Relaxed structures: Pm-3m BaZrO3(110) on P212121 BaSiO3(001)

4 cells of BaZrO3(110) on 4 of BaSiO3(001), with [1-11] along [110]; the film is strained by +3.8% and −1.3% in the plane and −0.4% along its normal. The learned potential PET-MAD placed the film on the substrate, for up to three pairs of terminations. DFT then relaxed up to 6 Å on each side of the interface, with the rest of the substrate held and the rest of the film rigid, and the same atoms of each slab alone.

The strained slab of Pm-3m BaZrO3(110) alone (28 Ba, 84 O and 28 Zr atoms), relaxed in r2SCAN+rVV10:
140
Lattice="4.5694 5.5765 0 -9.1388 11.153 0 0 0 33.6" pbc="T T F"
O -2.932 3.807 6.922
O 2.78 5.201 6.923
O -4.074 7.989 6.923
O -5.216 12.172 6.923
Ba -1.21 1.988 7.875
Ba -2.35 6.171 7.872
Ba -3.494 10.353 7.875
Ba -4.635 14.536 7.873
O 1.539 2.649 7.965
Zr 1.264 4.786 8.019
O 0.397 6.831 7.965
Zr -5.59 7.574 8.019
Zr 0.122 8.969 8.019
O -6.458 9.62 7.965
O -0.746 11.014 7.966
Zr -6.732 11.757 8.019
O -0.574 4.375 9.216
O -1.717 8.557 9.215
O -8.571 11.346 9.215
O -2.86 12.74 9.215
O 2.278 5.05 9.665
O -4.577 7.84 9.666
O 1.136 9.233 9.665
O -5.719 12.022 9.665
O -1.202 1.976 10.886
Ba 1.676 2.66 10.943
Zr -1.741 4.071 10.878
Zr 3.971 5.465 10.877
O -2.344 6.159 10.887
Ba 0.534 6.841 10.943
Zr -2.883 8.253 10.877
Ba -6.32 9.631 10.944
O -3.486 10.341 10.886
Ba -0.608 11.024 10.944
Zr -4.026 12.436 10.877
O -4.628 14.524 10.887
O -0.337 4.413 12.37
O 2.519 5.11 12.37
O -4.335 7.898 12.37
O -1.479 8.595 12.37
O 1.377 9.292 12.37
O -8.333 11.383 12.37
O -5.477 12.08 12.37
O -2.622 12.777 12.37
Ba -1.194 1.973 13.847
O 1.662 2.67 13.847
Zr 1.091 4.761 13.847
Ba -2.336 6.155 13.847
O 0.52 6.852 13.847
Zr -5.763 7.549 13.847
Zr -0.051 8.944 13.847
O -6.334 9.641 13.847
Ba -3.478 10.338 13.847
O -0.622 11.035 13.847
Zr -6.905 11.732 13.847
Ba -4.621 14.52 13.847
O -0.337 4.413 15.324
O 2.519 5.11 15.324
O -4.335 7.898 15.324
O -1.479 8.595 15.324
O 1.377 9.292 15.324
O -8.333 11.383 15.324
O -5.477 12.08 15.324
O -2.622 12.777 15.324
O -1.194 1.973 16.801
Ba 1.662 2.67 16.801
Zr -1.765 4.064 16.801
Zr 3.947 5.458 16.801
O -2.336 6.155 16.801
Ba 0.52 6.852 16.801
Zr -2.907 8.246 16.801
Ba -6.334 9.641 16.801
O -3.478 10.338 16.801
Ba -0.622 11.035 16.801
Zr -4.05 12.429 16.801
O -4.621 14.52 16.801
O -0.337 4.413 18.278
O 2.519 5.11 18.278
O -4.335 7.898 18.278
O -1.479 8.595 18.278
O 1.377 9.292 18.278
O -8.333 11.383 18.278
O -5.477 12.08 18.278
O -2.622 12.777 18.278
Ba -1.194 1.973 19.756
O 1.662 2.67 19.756
Zr 1.091 4.761 19.756
Ba -2.336 6.155 19.756
O 0.52 6.852 19.756
Zr -5.763 7.549 19.756
Zr -0.051 8.944 19.756
O -6.334 9.641 19.756
Ba -3.478 10.338 19.756
O -0.622 11.035 19.756
Zr -6.905 11.732 19.756
Ba -4.621 14.52 19.756
O -0.337 4.413 21.233
O 2.519 5.11 21.233
O -4.335 7.898 21.233
O -1.479 8.595 21.233
O 1.377 9.292 21.233
O -8.333 11.383 21.233
O -5.477 12.08 21.233
O -2.622 12.777 21.233
O -1.204 1.976 22.721
Ba 1.676 2.662 22.662
Zr -1.74 4.073 22.728
Zr 3.972 5.468 22.728
O -2.347 6.159 22.721
Ba 0.534 6.845 22.662
Zr -2.882 8.256 22.728
Ba -6.32 9.633 22.662
O -3.489 10.341 22.721
Ba -0.608 11.027 22.662
Zr -4.025 12.438 22.728
O -4.631 14.523 22.721
O 2.278 5.052 23.942
O -4.576 7.84 23.942
O 1.136 9.234 23.942
O -5.718 12.022 23.942
O -0.567 4.377 24.385
O -1.71 8.56 24.385
O -8.564 11.348 24.385
O -2.852 12.742 24.385
Zr 1.271 4.791 25.594
Zr -5.583 7.579 25.594
Zr 0.129 8.973 25.594
Zr -6.725 11.762 25.594
Ba -1.205 1.991 25.724
O 1.535 2.648 25.662
Ba -2.347 6.173 25.724
O 0.393 6.831 25.662
O -6.461 9.619 25.662
Ba -3.489 10.355 25.724
O -0.749 11.013 25.662
Ba -4.632 14.538 25.724
O -2.912 3.809 26.681
O 2.8 5.203 26.681
O -4.054 7.991 26.681
O -5.197 12.174 26.681
